Relaxed crystal structures

ZnGaSnSb3 (I4mm), relaxed in r2SCAN+rVV10:
{"group": "I4mm", "cell": {"a": 4.144, "c": 17.3}, "sites": [["Zn", "2a", 0, 0, 0], ["Ga", "2a", 0, 0, 0.329], ["Sn", "2a", 0, 0, 0.667], ["Sb", "2a", 0, 0, 0.1623], ["Sb", "2a", 0, 0, 0.4933], ["Sb", "2a", 0, 0, 0.839]]}

ZnGaSnSb3 (P21), relaxed in r2SCAN+rVV10:
{"group": "P2_1", "cell": {"a": 8.76, "b": 7.241, "c": 11.611, "beta": 100.75}, "sites": [["Ga", "2a", 0.2745, -0.0007, 0.1085], ["Ga", "2a", 0.779, 0, 0.1092], ["Zn", "2a", 0.1116, 0.0049, 0.4404], ["Sn", "2a", 0.6096, 0.004, 0.4432], ["Sn", "2a", 0.0555, 0.5016, 0.2176], ["Zn", "2a", 0.5526, 0.5038, 0.22], ["Sb", "2a", 0.2911, 0.3673, 0.1061], ["Sb", "2a", 0.7627, 0.3684, 0.1079], ["Sb", "2a", 0.0985, 0.3665, 0.4491], ["Sb", "2a", 0.6244, 0.3926, 0.4374], ["Sb", "2a", 0.055, 0.8921, 0.2231], ["Sb", "2a", 0.552, 0.8678, 0.2112]]}

ZnGaSnSb3 (P2), no spin, relaxed in r2SCAN+rVV10:
{"group": "P2", "cell": {"a": 6.241, "b": 18.672, "c": 6.232, "beta": 90.01}, "sites": [["Zn", "1a", 0, 0, 0], ["Ga", "1d", 0.5, -0.0005, 0.5], ["Zn", "1c", 0.5, 0.1601, 0], ["Sn", "1b", 0, 0.1616, 0.5], ["Ga", "1a", 0, 0.3224, 0], ["Zn", "1d", 0.5, 0.3217, 0.5], ["Sn", "1c", 0.5, 0.4879, 0], ["Ga", "1b", 0, 0.4866, 0.5], ["Zn", "1a", 0, 0.6598, 0], ["Sn", "1d", 0.5, 0.6619, 0.5], ["Ga", "1c", 0.5, 0.8353, 0], ["Sn", "1b", 0, 0.8336, 0.5], ["Sb", "2e", 0.2609, 0.0759, 0.2363], ["Sb", "2e", 0.7343, 0.246, 0.2367], ["Sb", "2e", 0.2414, 0.4015, 0.2633], ["Sb", "2e", 0.7749, 0.5757, 0.2503], ["Sb", "2e", 0.2473, 0.746, 0.2214], ["Sb", "2e", 0.7421, 0.9202, 0.2366]]}

ZnGaSnSb3 (R3m), relaxed in r2SCAN+rVV10:
{"group": "R3m", "cell": {"a": 4.257, "c": 32.551}, "sites": [["Sn", "3a", 0, 0, 0], ["Zn", "3a", 0, 0, 0.4307], ["Ga", "3a", 0, 0, 0.2055], ["Sb", "3a", 0, 0, 0.7306], ["Sb", "3a", 0, 0, 0.5109], ["Sb", "3a", 0, 0, 0.287]]}

ZnGaSnSb3 (C222), relaxed in r2SCAN+rVV10:
{"group": "C222", "cell": {"a": 6.228, "b": 18.738, "c": 6.206}, "sites": [["Ga", "2a", 0, 0, 0], ["Ga", "2c", 0.5, 0, 0.5], ["Zn", "4g", 0, 0.3352, 0], ["Sn", "4h", 0, 0.1654, 0.5], ["Sb", "8l", 0.2632, 0.0801, 0.2363], ["Sb", "4k", 0.25, 0.25, 0.7786]]}

ZnGaSnSb3 (I-4), relaxed in r2SCAN+rVV10:
{"group": "I-4", "cell": {"a": 6.218, "c": 37.455}, "sites": [["Zn", "2a", 0, 0, 0], ["Sn", "2b", 0, 0, 0.5], ["Zn", "4f", 0, 0.5, 0.085], ["Sn", "4f", 0, 0.5, 0.9152], ["Sn", "2c", 0, 0.5, 0.25], ["Zn", "2d", 0, 0.5, 0.75], ["Ga", "4e", 0, 0, 0.1675], ["Ga", "4e", 0, 0, 0.3326], ["Sb", "8g", 0.2221, 0.2501, 0.0424], ["Sb", "8g", 0.2365, 0.7369, 0.1275], ["Sb", "8g", 0.2636, 0.2365, 0.2075]]}

ZnGaSnSb3 (P2221), relaxed in r2SCAN+rVV10:
{"group": "P222_1", "cell": {"a": 6.221, "b": 56.174, "c": 6.217}, "sites": [["Zn", "2c", 0, 0.0283, 0.25], ["Zn", "2d", 0.5, 0.0849, 0.25], ["Zn", "2d", 0.5, 0.8584, 0.25], ["Zn", "2c", 0, 0.8018, 0.25], ["Zn", "2c", 0, 0.2548, 0.25], ["Zn", "2d", 0.5, 0.3115, 0.25], ["Sn", "2d", 0.5, 0.9717, 0.25], ["Sn", "2c", 0, 0.9151, 0.25], ["Sn", "2c", 0, 0.1416, 0.25], ["Sn", "2d", 0.5, 0.1982, 0.25], ["Sn", "2d", 0.5, 0.7452, 0.25], ["Sn", "2c", 0, 0.6887, 0.25], ["Ga", "2c", 0, 0.3664, 0.25], ["Ga", "2d", 0.5, 0.6336, 0.25], ["Ga", "2c", 0, 0.5801, 0.25], ["Ga", "2d", 0.5, 0.4199, 0.25], ["Ga", "2c", 0, 0.4733, 0.25], ["Ga", "2d", 0.5, 0.5267, 0.25], ["Sb", "2a", 0.2226, 0, 0], ["Sb", "4e", 0.25, 0.0566, 0.4726], ["Sb", "4e", 0.2774, 0.1132, 0], ["Sb", "4e", 0.25, 0.1699, 0.5274], ["Sb", "4e", 0.2226, 0.2265, -0.0001], ["Sb", "4e", 0.2501, 0.2831, 0.4721], ["Sb", "4e", 0.2631, 0.3398, 0.0135], ["Sb", "4e", 0.2501, 0.3932, 0.4999], ["Sb", "4e", 0.25, 0.4466, 0.0001], ["Sb", "2b", 0.7499, 0.5, 0]]}

ZnGaSnSb3 (Cc), relaxed in r2SCAN+rVV10:
{"group": "Cc", "cell": {"a": 7.632, "b": 13.193, "c": 7.635, "beta": 109.67}, "sites": [["Sn", "4a", 0, 0.0852, 0], ["Zn", "4a", 0.0187, 0.4172, 0.0106], ["Ga", "4a", 0.0067, 0.7473, 0.003], ["Sb", "4a", 0.1501, 0.091, 0.3927], ["Sb", "4a", 0.1109, 0.4182, 0.3716], ["Sb", "4a", 0.1369, 0.741, 0.3734]]}
